Relaxed point defects in AgAu2Al3O6 (C2/m)

Each is one defect in a periodic cell, named by the atoms that it adds and removes. Nearby atoms may have rearranged, and its site needn't be the most stable one. Unless it was free, the lattice is the bulk crystal's, which may come from another functional.

One O vacancy (Ag8Al24Au16O47, charge +2), loosely relaxed in r2SCAN:
95
Lattice="8.367 0 6.1303 -1.6611 -8.6793 6.1149 1.6611 -8.6793 -6.1149" pbc="T T T"
O 1.656 -8.674 -3.943
Al 3.331 -8.687 -3.078
O 4.97 -8.652 -2.16
O 2.474 -7.151 -2.186
O 2.504 -10.132 -2.085
Ag 0.005 -17.308 0.009
Ag 2.487 -13.034 -0.003
Au 5.005 -11.562 0.001
Au 2.507 -10.134 -0.006
Au 7.52 -10.122 0.013
Ag 5.034 -8.672 -0.002
Au 2.507 -7.211 -0.019
Au 7.587 -7.199 0.022
Au 0.024 -5.795 -0.038
Au 5.044 -5.804 0.028
Ag 2.512 -4.328 -0.038
Au 0.017 -14.455 0.263
O 2.494 -15.872 2.084
O 5.021 -14.487 2.089
O 7.544 -12.997 2.13
O 5.009 -11.554 2.088
O -0.029 -11.549 2.087
O 2.494 -10.152 2.079
O 7.519 -10.144 2.108
O 2.509 -7.223 2.083
O 7.549 -7.232 2.105
O 0.029 -5.806 2.052
O 5.018 -5.806 2.089
O -0.004 -2.885 2.103
O 5.003 -2.87 2.088
O 2.493 -1.451 2.081
O 2.561 -13.038 2.154
O 0.029 -8.667 2.166
O 5.036 -8.684 2.154
O 2.543 -4.338 2.151
O 7.557 -4.324 2.165
Al 1.676 -11.599 3.021
Al 1.681 -5.761 3.045
Al 6.686 -5.766 3.043
Al 4.229 -15.941 3.066
Al 6.735 -14.442 3.063
Al 4.228 -13.009 3.052
Al 6.693 -11.605 3.06
Al 9.189 -10.152 3.085
Al 4.174 -10.113 3.059
Al 1.676 -8.678 3.062
Al 6.659 -8.715 3.074
Al 4.181 -7.261 3.061
Al 4.18 -4.334 3.063
Al 1.677 -2.923 3.061
Al 6.655 -2.884 3.063
Al 4.173 -1.416 3.062
Al 1.843 -14.449 3.15
Al 9.118 -7.398 3.195
Al 9.106 -4.196 3.166
O 0.764 -13.118 3.814
O 8.446 -5.805 3.931
O 8.376 -14.486 3.973
O 5.85 -13.024 3.97
O 3.338 -11.578 4.023
O 0.841 -10.167 4.022
O 5.846 -10.163 4.041
O 8.293 -8.757 4.035
O 3.322 -8.688 3.964
O 0.849 -7.21 4.043
O 5.885 -7.218 4.024
O 3.365 -5.806 4.032
O 0.822 -4.346 3.965
O 5.846 -4.34 3.96
O 3.355 -2.867 4.03
O 5.849 -1.446 4.041
O 5.886 -15.89 4.054
O 3.428 -14.485 4.066
O 8.366 -11.586 4.061
O 8.333 -2.817 4.078
Ag 5.899 -13.036 6.12
Au 3.353 -11.565 6.114
Au 8.357 -11.61 6.141
Au 5.845 -10.153 6.125
Au 0.842 -10.123 6.108
Ag 3.329 -8.669 6.117
Au 0.803 -7.172 6.117
Au 5.859 -7.233 6.11
Au 3.349 -5.798 6.116
Ag 5.859 -4.34 6.11
Ag 8.352 -8.718 6.172
Au 8.356 -2.861 6.165
O 5.853 -10.14 8.214
O 5.846 -7.239 8.18
O 3.378 -8.676 8.272
Al 7.525 -10.062 9.195
Al 5.033 -8.672 9.177
Al 7.525 -7.225 9.188
Al 7.528 -4.377 9.188
O 6.673 -8.662 10.097

One Ag vacancy (Ag7Al24Au16O48, charge -1), relaxed in r2SCAN:
95
Lattice="8.367 0 6.1303 -1.6611 -8.6793 6.1149 1.6611 -8.6793 -6.1149" pbc="T T T"
O 1.694 -8.68 -3.966
Al 0.851 -10.079 -3.095
Al 3.315 -8.68 -3.091
Al 0.851 -7.282 -3.095
O 4.978 -8.68 -2.16
O 2.523 -10.156 -2.085
O 2.523 -7.204 -2.085
Au 0.002 -14.511 -0.002
Ag 2.5 -13.034 0.002
Au 0.003 -11.566 -0.001
Au 5.023 -11.567 0.005
Au 2.515 -10.137 0.001
Au 7.557 -10.115 0.01
Ag 0.003 -8.68 -0.001
Ag 5.033 -8.68 -0.002
Au 2.515 -7.223 0.001
Au 7.558 -7.246 0.01
Au 0.003 -5.794 -0.001
Au 5.023 -5.793 0.005
Ag 2.5 -4.326 0.002
Au 0.003 -2.849 -0.001
O 2.507 -15.891 2.087
O 0.003 -14.483 2.084
O 5.011 -14.481 2.1
O 5.014 -11.555 2.098
O -0.006 -11.55 2.095
O 2.509 -10.143 2.095
O 7.52 -10.139 2.096
O 0.042 -8.68 2.149
O 2.509 -7.217 2.096
O 7.52 -7.221 2.096
O -0.006 -5.811 2.095
O 5.014 -5.805 2.098
O 0.003 -2.878 2.084
O 5.012 -2.879 2.1
O 2.507 -1.468 2.087
O 2.537 -13.015 2.16
O 7.552 -13.018 2.168
O 5.045 -8.68 2.16
O 2.537 -4.345 2.16
O 7.552 -4.342 2.168
Al 4.186 -15.939 3.063
Al 1.678 -14.445 3.059
Al 6.695 -14.445 3.069
Al -0.827 -13.02 3.056
Al 4.187 -13.018 3.063
Al 1.672 -11.591 3.06
Al 6.702 -11.591 3.068
Al 4.187 -10.104 3.063
Al 1.676 -8.68 3.062
Al 6.698 -8.68 3.066
Al 4.187 -7.256 3.063
Al 1.672 -5.77 3.06
Al 6.702 -5.769 3.068
Al -0.827 -4.341 3.056
Al 4.187 -4.342 3.064
Al 1.679 -2.915 3.058
Al 6.695 -2.915 3.069
Al 4.187 -1.421 3.063
O 5.866 -15.891 4.04
O 3.362 -14.481 4.027
O 8.37 -14.482 4.043
O 0.822 -13.018 3.959
O 5.837 -13.016 3.967
O 3.36 -11.555 4.029
O 8.379 -11.55 4.033
O 0.853 -10.139 4.032
O 5.865 -10.143 4.032
O 3.33 -8.68 3.967
O 8.332 -8.681 3.979
O 0.853 -7.221 4.032
O 5.866 -7.217 4.032
O 3.36 -5.805 4.029
O 8.379 -5.81 4.032
O 0.822 -4.342 3.959
O 5.837 -4.345 3.967
O 3.362 -2.879 4.027
O 8.371 -2.877 4.044
O 5.866 -1.469 4.04
Ag 5.873 -13.034 6.125
Au 3.351 -11.568 6.122
Au 0.816 -10.114 6.118
Au 5.858 -10.137 6.126
Ag 3.342 -8.68 6.13
Au 0.817 -7.246 6.118
Au 5.859 -7.223 6.126
Au 3.351 -5.793 6.123
Ag 5.874 -4.326 6.125
O 5.85 -10.156 8.212
O 5.85 -7.205 8.212
O 3.395 -8.68 8.287
Al 7.522 -10.078 9.222
Al 5.058 -8.68 9.218
Al 7.522 -7.282 9.222
O 6.678 -8.68 10.093

One Au vacancy (Ag8Al24Au15O48, charge -1), relaxed in r2SCAN:
95
Lattice="8.367 0 6.1303 -1.6611 -8.6793 6.1149 1.6611 -8.6793 -6.1149" pbc="T T T"
O 1.699 -8.685 -3.969
Al 0.834 -10.106 -3.062
Al 3.34 -8.68 -3.051
Al 0.857 -7.223 -3.087
O 4.995 -8.681 -2.153
O 2.513 -10.15 -2.089
O 2.533 -7.247 -2.063
Ag 0.003 -17.272 -0.004
Ag 2.43 -13.061 0.003
Au 0.003 -11.589 -0.004
Au 5.008 -11.572 0.005
Au 2.506 -10.144 0.004
Au 7.533 -10.125 0.005
Ag 0.003 -8.68 -0.004
Ag 5.029 -8.68 0.002
Au 2.518 -7.239 0.012
Au 7.561 -7.206 0.003
Au 0.003 -5.793 -0.004
Au 5.028 -5.791 -0.004
Ag 2.512 -4.339 0.008
Au 0.003 -2.88 -0.004
O 2.501 -15.898 2.085
O 5.02 -14.483 2.101
O 2.536 -13.017 2.15
O 7.534 -12.991 2.138
O 0.006 -11.561 2.079
O 5.007 -11.555 2.095
O 2.504 -10.14 2.096
O 7.522 -10.137 2.098
O 2.509 -7.218 2.102
O 7.524 -7.21 2.084
O 0.034 -5.804 2.068
O 5.012 -5.802 2.092
O -0.007 -2.885 2.093
O 5.014 -2.878 2.094
O 2.504 -1.467 2.096
O 0.002 -14.489 2.152
O 0.024 -8.67 2.159
O 5.045 -8.68 2.157
O 2.539 -4.339 2.16
O 7.552 -4.344 2.152
Al 1.634 -14.444 3.032
Al -0.802 -13.061 3.024
Al 4.187 -15.927 3.061
Al 6.739 -14.444 3.091
Al 9.175 -13.061 3.098
Al 4.186 -13.028 3.061
Al 1.68 -11.596 3.061
Al 6.693 -11.596 3.061
Al -0.828 -10.105 3.054
Al 4.186 -10.104 3.061
Al 1.67 -8.674 3.064
Al 6.704 -8.674 3.058
Al 4.187 -7.255 3.061
Al 1.675 -5.764 3.06
Al 6.698 -5.764 3.062
Al 4.186 -4.34 3.061
Al 1.668 -2.921 3.06
Al 6.705 -2.921 3.062
Al 4.187 -1.426 3.061
O 5.872 -15.898 4.038
O 3.354 -14.483 4.021
O 8.372 -14.489 3.97
O 0.839 -12.991 3.984
O 5.837 -13.017 3.973
O 3.366 -11.555 4.027
O 8.367 -11.56 4.043
O 0.851 -10.137 4.024
O 5.869 -10.14 4.026
O 3.329 -8.68 3.965
O 8.349 -8.67 3.963
O 0.85 -7.21 4.038
O 5.865 -7.218 4.02
O 3.362 -5.803 4.03
O 0.822 -4.345 3.97
O 5.834 -4.339 3.962
O 3.359 -2.878 4.028
O 8.38 -2.884 4.029
O 5.869 -1.467 4.027
O 8.339 -5.804 4.054
Ag 5.943 -13.06 6.119
Au 3.366 -11.571 6.117
Au 0.839 -10.125 6.118
Au 5.866 -10.143 6.118
Ag 3.344 -8.679 6.121
Au 0.812 -7.207 6.12
Au 5.854 -7.238 6.11
Au 3.346 -5.79 6.126
Ag 5.861 -4.339 6.114
O 5.86 -10.149 8.211
O 5.84 -7.247 8.186
O 3.379 -8.681 8.276
Al 5.033 -8.68 9.174
Al 7.516 -7.223 9.21
O 6.674 -8.684 10.091

One interstitial O atom (Ag8Al24Au16O49, charge -2), loosely relaxed in r2SCAN:
97
Lattice="8.367 0 6.1303 -1.6611 -8.6793 6.1149 1.6611 -8.6793 -6.1149" pbc="T T T"
O 1.68 -8.668 -3.949
Al 0.836 -7.255 -3.057
Al 3.336 -8.684 -2.988
O 2.446 -10.07 -2.061
O 5.008 -8.616 -2.061
O 2.502 -7.2 -2.076
Ag 2.521 -12.996 -0.074
Ag 2.73 -4.682 -0.077
Au 0.008 -14.48 -0.007
Au 5.018 -11.575 0.008
Au 2.5 -10.151 -0.021
Au 7.466 -10.101 0.031
Au 2.51 -7.33 0.024
Au 7.562 -7.24 0.03
Au 0.023 -5.766 -0.006
Au 5.101 -5.848 0.041
Ag 0.027 -0.036 0.008
Ag 5.022 -8.698 0.058
O 1.712 -3.039 0.686
O 2.505 -15.87 2.133
O -0.012 -14.497 2.07
O 5.005 -14.476 2.134
O 2.553 -13.017 2.121
O 5 -11.558 2.108
O -0.011 -11.542 2.055
O 2.523 -10.154 2.066
O 7.467 -10.123 2.142
O 0.016 -8.651 2.133
O 2.515 -7.256 2.12
O 7.526 -7.23 2.116
O 5.051 -5.852 2.135
O -0.015 -5.801 2.08
O 7.543 -4.36 2.137
O 5.024 -2.876 2.11
O -0.217 -2.841 2.14
O 7.509 -13.022 2.196
O 5.038 -8.688 2.189
O 2.566 -1.347 2.216
O 2.671 -4.514 2.266
Al 1.651 -2.986 2.502
Al 1.673 -14.43 3.04
Al 1.671 -11.589 3.032
Al -0.827 -7.237 3.047
Al 6.688 -2.908 3.046
Al 4.177 -15.919 3.102
Al 6.682 -14.434 3.091
Al 4.169 -13.01 3.071
Al 9.177 -12.997 3.086
Al 6.67 -11.588 3.083
Al 4.169 -10.116 3.072
Al 9.181 -10.094 3.122
Al 1.676 -8.688 3.052
Al 6.683 -8.684 3.087
Al 4.19 -7.275 3.098
Al 1.692 -5.776 3.105
Al 6.707 -5.778 3.072
Al 4.215 -4.353 3.146
Al 4.179 -1.413 3.133
O 0.813 -13.008 3.874
O 0.854 -10.121 3.937
O 0.815 -4.321 3.881
O 8.344 -2.862 3.939
O 8.369 -14.474 4.042
O 5.809 -13.01 3.989
O 3.337 -11.561 4.029
O 3.325 -8.707 3.974
O 8.323 -8.663 3.992
O 0.844 -7.206 4.023
O 8.384 -5.794 4.025
O 5.875 -4.359 3.971
O 5.879 -1.439 4.031
O 5.881 -15.875 4.058
O 3.36 -14.457 4.051
O 8.302 -11.552 4.089
O 5.835 -10.146 4.051
O 5.885 -7.236 4.056
O 3.4 -5.878 4.119
O 3.478 -2.885 4.078
Ag 5.858 -13.01 6.122
Au 3.319 -11.569 6.135
Au 8.342 -11.564 6.134
Au 5.835 -10.126 6.124
Au 0.951 -9.919 6.077
Ag 8.354 -8.673 6.13
Au 0.851 -7.188 6.138
Au 5.883 -7.218 6.143
Ag 5.803 -4.361 6.143
Au 8.108 -2.87 6.052
Ag 3.395 -8.655 6.15
Au 3.363 -5.816 6.177
O 5.844 -10.106 8.195
O 5.848 -7.199 8.232
O 3.377 -8.649 8.321
Al 7.531 -13.008 9.162
Al 7.535 -10.09 9.167
Al 5.028 -8.665 9.194
O 6.686 -8.667 10.082

One interstitial O atom (Ag8Al24Au16O49, charge -1, atomic moments summing to 0.9 μB), loosely relaxed in r2SCAN:
97
Lattice="8.367 0 6.1303 -1.6611 -8.6793 6.1149 1.6611 -8.6793 -6.1149" pbc="T T T"
O 1.682 -8.679 -3.958
Al 0.837 -7.26 -3.057
Al 3.344 -8.681 -3.014
O 2.485 -10.128 -2.124
O 5.005 -8.634 -2.081
O 2.507 -7.219 -2.082
Ag 2.514 -12.992 -0.069
Ag 2.702 -4.631 -0.057
Au 0.005 -14.48 0.003
Au 4.999 -11.564 -0.007
Au 2.506 -10.162 -0.046
Au 7.453 -10.094 0.029
Ag -0.002 -8.686 0.008
Ag 5.006 -8.679 0.045
Au 2.507 -7.296 0.016
Au 7.557 -7.23 0.032
Au 0.018 -5.787 -0.002
Au 5.101 -5.842 0.03
Ag 0.029 -0.025 0.009
O 1.612 -2.93 0.637
O 2.508 -15.876 2.115
O -0.009 -14.495 2.081
O 5.008 -14.484 2.122
O 2.549 -13.019 2.124
O 5.001 -11.56 2.099
O -0.012 -11.545 2.086
O 2.516 -10.151 2.062
O 7.469 -10.127 2.127
O 0.022 -8.667 2.15
O 2.51 -7.244 2.11
O 7.525 -7.228 2.117
O -0.013 -5.806 2.082
O 5.044 -5.836 2.125
O -0.228 -2.868 2.12
O 5.033 -2.874 2.105
O 7.507 -13.03 2.194
O 5.04 -8.683 2.177
O 2.643 -4.464 2.217
O 7.553 -4.354 2.157
O 2.595 -1.346 2.159
Al 1.638 -2.945 2.601
Al 1.679 -14.436 3.044
Al 1.677 -11.592 3.043
Al 4.185 -15.927 3.092
Al 6.68 -14.442 3.091
Al -0.829 -13.016 3.057
Al 4.173 -13.016 3.066
Al 9.166 -13.017 3.096
Al 6.667 -11.593 3.084
Al -0.826 -10.098 3.066
Al 4.173 -10.113 3.063
Al 9.173 -10.098 3.112
Al 1.682 -8.687 3.052
Al 6.681 -8.682 3.087
Al 4.188 -7.265 3.086
Al -0.824 -7.246 3.054
Al 1.692 -5.765 3.085
Al 6.703 -5.774 3.077
Al 4.204 -4.345 3.122
Al 6.695 -2.915 3.056
Al 4.194 -1.415 3.121
O 0.826 -13.02 3.899
O 0.814 -4.315 3.879
O 3.362 -14.469 4.043
O 8.369 -14.481 4.049
O 5.811 -13.016 3.989
O 3.345 -11.561 4.026
O 0.869 -10.123 3.982
O 5.841 -10.145 4.05
O 3.331 -8.697 3.966
O 8.33 -8.673 3.991
O 0.848 -7.201 4.027
O 8.383 -5.803 4.037
O 5.861 -4.353 3.979
O 3.442 -2.876 4.049
O 8.347 -2.874 4.005
O 5.88 -15.883 4.062
O 8.313 -11.555 4.086
O 5.879 -7.23 4.054
O 3.385 -5.851 4.092
O 5.88 -1.447 4.052
Ag 5.863 -13.015 6.13
Au 3.35 -11.574 6.129
Au 8.342 -11.563 6.148
Au 5.853 -10.139 6.134
Au 1.02 -9.907 6.105
Ag 3.432 -8.645 6.141
Au 0.85 -7.176 6.129
Au 5.893 -7.224 6.144
Ag 5.77 -4.386 6.144
Au 8.041 -2.897 6.112
Au 3.351 -5.811 6.159
O 5.856 -10.123 8.218
O 5.857 -7.209 8.236
O 3.394 -8.659 8.317
Al 5.036 -8.67 9.2
O 6.689 -8.673 10.099

One interstitial Ag atom (Ag9Al24Au16O48, charge +1), loosely relaxed in r2SCAN:
97
Lattice="8.367 0 6.1303 -1.6611 -8.6793 6.1149 1.6611 -8.6793 -6.1149" pbc="T T T"
O 1.664 -8.71 -4.018
Al 3.325 -8.659 -3.075
O 2.495 -7.223 -2.278
O 2.487 -10.147 -2.1
O 4.97 -8.639 -2.139
Ag 2.38 -5.782 -0.675
Ag 2.499 -13.08 0.012
Au 5.048 -11.547 0.038
Au 2.477 -10.408 -0.031
Au 7.533 -10.127 0.013
Ag 5.142 -8.704 0.006
Au 7.508 -7.185 0.017
Au 5.001 -5.783 0.045
Ag 2.56 -3.599 0.319
Au 2.616 -7.936 0.405
O -0.044 -14.431 2.024
O 2.547 -15.862 2.053
O 5.003 -14.451 2.14
O 2.551 -12.987 2.136
O -0.023 -11.497 2.065
O 5.006 -11.538 2.119
O 2.507 -10.154 2.098
O 7.501 -10.124 2.096
O 7.5 -7.19 2.1
O -0.016 -5.77 2.105
O 4.993 -5.776 2.137
O -0.007 -2.877 2.081
O 5.002 -2.844 2.114
O 2.502 -1.416 2.103
O 7.525 -12.994 2.163
O 0.034 -8.625 2.151
O 5.024 -8.649 2.186
O 7.524 -4.306 2.162
O 2.503 -7.143 2.315
O 2.53 -4.334 2.3
Al 1.67 -14.429 2.914
Al 9.18 -10.095 3.048
Al 9.191 -7.252 3.015
Al 4.179 -15.903 3.091
Al 6.677 -14.415 3.08
Al 4.177 -12.996 3.097
Al 9.173 -12.994 3.066
Al 1.67 -11.556 3.058
Al 6.679 -11.571 3.074
Al 4.183 -10.09 3.082
Al 6.683 -8.659 3.074
Al 1.663 -8.639 3.131
Al 1.658 -5.727 3.144
Al 6.685 -5.736 3.078
Al 4.186 -4.313 3.134
Al 1.664 -2.89 3.112
Al 6.682 -2.876 3.074
Al 4.178 -1.385 3.081
Al 4.183 -7.225 3.154
O 0.8 -12.961 3.879
O 3.33 -14.455 4.049
O 8.347 -14.451 4.026
O 5.828 -12.99 3.994
O 3.35 -11.542 4.048
O 8.353 -11.535 4.029
O 0.834 -10.085 4.018
O 5.866 -10.119 4.044
O 3.332 -8.7 4.021
O 8.342 -8.66 3.959
O 8.366 -5.773 4.036
O 0.77 -4.309 4.006
O 5.844 -4.305 3.993
O 8.365 -2.836 4.029
O 5.865 -1.429 4.044
O 5.857 -15.868 4.054
O 0.791 -7.17 4.072
O 5.872 -7.194 4.058
O 3.386 -5.758 4.14
O 3.362 -2.818 4.069
Ag 8.316 -17.307 6.099
Au 8.329 -14.437 6.088
Ag 5.845 -12.998 6.133
Au 3.422 -11.501 6.13
Au 8.323 -11.537 6.113
Au 5.871 -10.103 6.129
Au 0.826 -9.818 6.102
Ag 8.346 -8.658 6.11
Au 5.846 -7.203 6.141
Au 0.843 -7.122 6.118
Ag 5.836 -4.304 6.137
Au 8.356 -2.848 6.115
Ag 3.387 -8.63 6.16
Au 3.365 -5.77 6.193
Au 8.255 -5.769 6.157
O 5.846 -10.105 8.213
O 5.839 -7.187 8.219
O 3.374 -8.645 8.297
Al 7.515 -12.968 9.147
Al 7.527 -10.06 9.169
Al 5.021 -8.648 9.189
Al 7.517 -7.219 9.181
O 6.671 -8.645 10.079

One interstitial Al atom (Ag8Al25Au16O48, charge +3), loosely relaxed in r2SCAN:
97
Lattice="8.367 0 6.1303 -1.6611 -8.6793 6.1149 1.6611 -8.6793 -6.1149" pbc="T T T"
Al 3.345 -8.682 -4.505
O 1.665 -8.68 -4.045
O 2.475 -10.18 -2.056
O 5.005 -8.68 -2.109
O 2.475 -7.18 -2.057
Al 3.325 -8.681 -1.649
Ag 2.505 -13.02 -0.018
Au 5.003 -11.554 -0.006
Au 7.515 -10.166 -0.013
Au 7.513 -7.189 -0.013
Au 5 -5.801 -0.005
Ag 2.506 -4.344 -0.019
Au 2.454 -10.204 0.086
Ag 5.163 -8.68 0.124
Au 2.448 -7.143 0.089
O 2.533 -15.86 2.016
O -0.002 -11.571 2.046
O -0.002 -5.788 2.046
O 2.533 -1.503 2.015
O 0.018 -14.51 2.069
O 5.003 -14.479 2.079
O 2.536 -13.016 2.132
O 7.547 -13.014 2.135
O 5.002 -11.551 2.082
O 2.515 -10.142 2.116
O 7.51 -10.143 2.073
O 0.042 -8.679 2.089
O 2.515 -7.219 2.116
O 7.509 -7.217 2.072
O 5.002 -5.81 2.082
O 2.535 -4.344 2.132
O 7.547 -4.346 2.135
O 0.018 -2.85 2.068
O 5.003 -2.882 2.078
O 5.025 -8.68 2.209
Al 1.675 -14.411 3.037
Al 6.693 -14.438 3.044
Al 4.188 -13.015 3.045
Al 1.675 -11.604 3.039
Al 6.682 -11.601 3.046
Al 9.164 -10.128 3.032
Al 1.674 -8.68 3.038
Al 9.163 -7.233 3.031
Al 1.674 -5.756 3.039
Al 6.682 -5.759 3.046
Al 4.188 -4.345 3.044
Al 1.674 -2.948 3.038
Al 6.693 -2.922 3.044
Al 4.211 -15.913 3.058
Al 4.189 -10.109 3.097
Al 6.689 -8.68 3.069
Al 4.19 -7.251 3.097
Al 4.211 -1.447 3.058
O 0.813 -13.017 3.944
O 8.379 -8.681 3.929
O 0.813 -4.343 3.945
O 5.865 -15.896 4.017
O 3.33 -14.511 4.007
O 8.373 -14.489 4.008
O 5.829 -13.026 3.956
O 3.351 -11.571 4.031
O 8.371 -11.561 4.014
O 5.879 -10.15 4.03
O 0.832 -10.141 3.96
O 3.307 -8.68 3.988
O 0.833 -7.219 3.96
O 5.879 -7.21 4.031
O 3.35 -5.789 4.031
O 8.371 -5.799 4.013
O 5.829 -4.335 3.956
O 3.33 -2.85 4.007
O 8.373 -2.871 4.008
O 5.865 -1.464 4.017
Au 0.906 -10.216 5.987
Au 0.902 -7.143 5.988
Au 8.373 -14.48 6.097
Ag 5.855 -13.017 6.103
Au 3.371 -11.578 6.11
Au 8.342 -11.582 6.096
Au 5.85 -10.142 6.103
Ag 3.374 -8.681 6.124
Ag 8.339 -8.679 6.081
Au 5.852 -7.221 6.103
Au 3.37 -5.787 6.111
Au 8.352 -5.78 6.096
Ag 5.856 -4.343 6.103
Au 8.375 -2.879 6.096
O 5.836 -10.15 8.175
O 5.836 -7.21 8.175
O 3.335 -8.681 8.273
Al 7.525 -10.11 9.109
Al 5.023 -8.68 9.135
Al 7.525 -7.25 9.109
Al 7.527 -13.015 9.162
Al 7.527 -4.344 9.162
O 6.688 -8.68 9.995
Ag 6.55 -8.679 12.08

One interstitial Al atom (Ag8Al25Au16O48, charge +2, atomic moments summing to 0.8 μB), loosely relaxed in r2SCAN:
97
Lattice="8.367 0 6.1303 -1.6611 -8.6793 6.1149 1.6611 -8.6793 -6.1149" pbc="T T T"
Al 3.345 -8.681 -4.493
O 1.653 -8.68 -4.045
O 2.474 -10.183 -2.087
O 5.018 -8.68 -2.111
O 2.474 -7.177 -2.088
Al 3.326 -8.679 -1.662
Ag 2.505 -13.019 -0.018
Au 5.002 -11.551 0.007
Au 7.511 -10.154 -0.012
Au 7.514 -7.203 -0.012
Au 5.002 -5.806 0.006
Ag 2.505 -4.34 -0.019
Au 2.462 -10.197 0.102
Ag 5.133 -8.68 0.143
Au 2.462 -7.164 0.101
O 2.536 -15.856 2.045
O -0.004 -11.577 2.029
O -0.005 -5.782 2.029
O 2.536 -1.504 2.047
O 0.012 -14.5 2.055
O 5.003 -14.477 2.088
O 2.538 -13.014 2.139
O 7.541 -13.013 2.132
O 5.002 -11.551 2.098
O 2.532 -10.147 2.15
O 7.507 -10.142 2.074
O 0.043 -8.679 2.066
O 7.507 -7.218 2.074
O 5.001 -5.809 2.098
O 2.538 -4.345 2.138
O 7.541 -4.347 2.132
O 0.012 -2.859 2.056
O 5.002 -2.883 2.088
O 5.028 -8.68 2.238
O 2.531 -7.213 2.151
Al 1.674 -14.42 3.038
Al 6.692 -14.439 3.044
Al 1.674 -11.6 3.039
Al 6.684 -11.6 3.048
Al 9.174 -10.124 3.026
Al 1.675 -8.68 3.038
Al 9.174 -7.236 3.025
Al 1.674 -5.759 3.039
Al 6.683 -5.76 3.046
Al 1.675 -2.94 3.038
Al 6.692 -2.921 3.043
Al 4.202 -15.915 3.065
Al 4.185 -13.017 3.058
Al 4.187 -10.109 3.115
Al 6.691 -8.68 3.074
Al 4.187 -7.251 3.115
Al 4.185 -4.343 3.057
Al 4.202 -1.445 3.065
O 0.81 -13.014 3.938
O 0.816 -10.146 3.925
O 8.372 -8.68 3.928
O 0.816 -7.214 3.926
O 0.81 -4.345 3.938
O 5.869 -15.897 4.016
O 3.336 -14.501 4.02
O 8.374 -14.489 3.993
O 5.835 -13.027 3.96
O 3.353 -11.577 4.048
O 8.373 -11.562 4.003
O 5.883 -10.155 4.038
O 3.306 -8.68 4.012
O 5.883 -7.205 4.038
O 3.353 -5.782 4.048
O 8.372 -5.798 4.002
O 5.835 -4.333 3.959
O 3.336 -2.86 4.021
O 8.373 -2.871 3.993
O 5.869 -1.463 4.016
Au 0.887 -10.196 5.972
Au 0.888 -7.164 5.972
Au 8.371 -14.481 6.084
Ag 5.856 -13.022 6.103
Au 3.362 -11.578 6.124
Au 8.348 -11.583 6.082
Au 5.852 -10.148 6.103
Ag 3.366 -8.681 6.137
Ag 8.349 -8.68 6.068
Au 5.852 -7.217 6.103
Au 3.36 -5.785 6.123
Au 8.361 -5.781 6.082
Ag 5.856 -4.338 6.103
Au 8.377 -2.877 6.084
O 5.832 -10.155 8.168
O 5.832 -7.205 8.167
O 3.342 -8.68 8.276
Al 7.529 -13.017 9.149
Al 7.528 -10.109 9.091
Al 5.023 -8.68 9.131
Al 7.527 -7.251 9.091
Al 7.529 -4.343 9.149
O 6.685 -8.68 9.967
Ag 6.582 -8.679 12.062

One interstitial Au atom (Ag8Al24Au17O48, charge +1), loosely relaxed in r2SCAN:
97
Lattice="8.367 0 6.1303 -1.6611 -8.6793 6.1149 1.6611 -8.6793 -6.1149" pbc="T T T"
O 1.706 -8.675 -3.796
Al 0.83 -10.14 -3.002
Al 3.371 -8.708 -2.974
Al 0.818 -7.282 -2.963
Al 0.834 -4.379 -2.99
O 5.021 -8.716 -2.118
O 2.53 -10.203 -2.049
O 2.552 -7.264 -1.98
Ag 2.63 -13.007 0.008
Au 5.041 -11.588 0.012
Au 2.547 -10.153 0.035
Au 7.488 -10.178 -0.008
Ag 5.009 -8.717 0.024
Ag 0.007 -8.62 0.004
Au 7.441 -7.255 0.034
Au 0.007 -5.887 0.003
Au 5.02 -5.814 0.024
Ag 2.554 -4.386 0.041
Au 2.54 -7.263 0.074
Au 0.046 -0.728 0.349
Au 0.098 -13.747 0.402
O 0.056 -5.836 2.049
O 2.501 -15.925 2.138
O 5.004 -14.509 2.095
O 7.539 -12.991 2.11
O 5.006 -11.577 2.096
O 0.018 -11.543 2.097
O 2.516 -10.163 2.116
O 7.523 -10.149 2.098
O 0.066 -8.714 2.122
O 2.513 -7.248 2.136
O 7.522 -7.25 2.121
O 5.007 -5.836 2.103
O 0.011 -2.939 2.11
O 5.013 -2.918 2.096
O 2.514 -1.497 2.121
O 2.533 -13.052 2.183
O 5.034 -8.707 2.161
O 2.544 -4.377 2.18
O 7.57 -4.397 2.161
O 0.012 -14.559 2.321
Al 6.693 -14.449 3.006
Al 6.685 -11.607 3.046
Al 6.695 -2.961 3.048
Al 4.194 -15.963 3.074
Al 4.191 -13.041 3.072
Al 1.693 -11.612 3.079
Al -0.819 -10.144 3.051
Al 4.187 -10.13 3.073
Al 1.686 -8.705 3.092
Al 6.683 -8.708 3.061
Al 4.185 -7.287 3.077
Al 1.689 -5.797 3.09
Al 6.684 -5.8 3.061
Al 4.19 -4.374 3.073
Al 1.689 -2.958 3.08
Al 4.193 -1.467 3.072
Al 1.694 -14.474 3.15
O 8.366 -14.48 3.839
O 5.874 -15.925 4.025
O 0.838 -12.999 4.018
O 5.85 -13.041 3.956
O 3.374 -11.581 4.04
O 8.359 -11.555 4.031
O 0.859 -10.159 4.039
O 5.862 -10.165 4.027
O 3.337 -8.71 3.99
O 8.31 -8.714 4.019
O 0.84 -7.245 4.036
O 5.857 -7.249 4.019
O 3.367 -5.834 4.049
O 0.817 -4.384 3.977
O 5.841 -4.375 3.961
O 3.373 -2.914 4.042
O 8.371 -2.937 4.024
O 5.872 -1.506 4.019
O 3.382 -14.506 4.056
O 8.324 -5.843 4.088
Ag 8.289 -15.907 5.419
Ag 5.844 -13.035 6.107
Au 3.369 -11.601 6.125
Au 8.366 -11.291 6.104
Au 0.929 -10.188 6.129
Au 5.826 -10.154 6.109
Ag 3.35 -8.702 6.128
Au 5.835 -7.267 6.081
Au 3.356 -5.832 6.128
Ag 5.82 -4.389 6.097
Au 8.368 -3.207 6.112
Au 0.856 -7.245 6.153
O 5.829 -7.265 8.142
O 5.851 -10.207 8.188
O 3.367 -8.714 8.27
Al 7.548 -7.273 9.026
Al 5.019 -8.731 9.134
Al 7.538 -4.364 9.171
O 6.674 -8.736 9.975
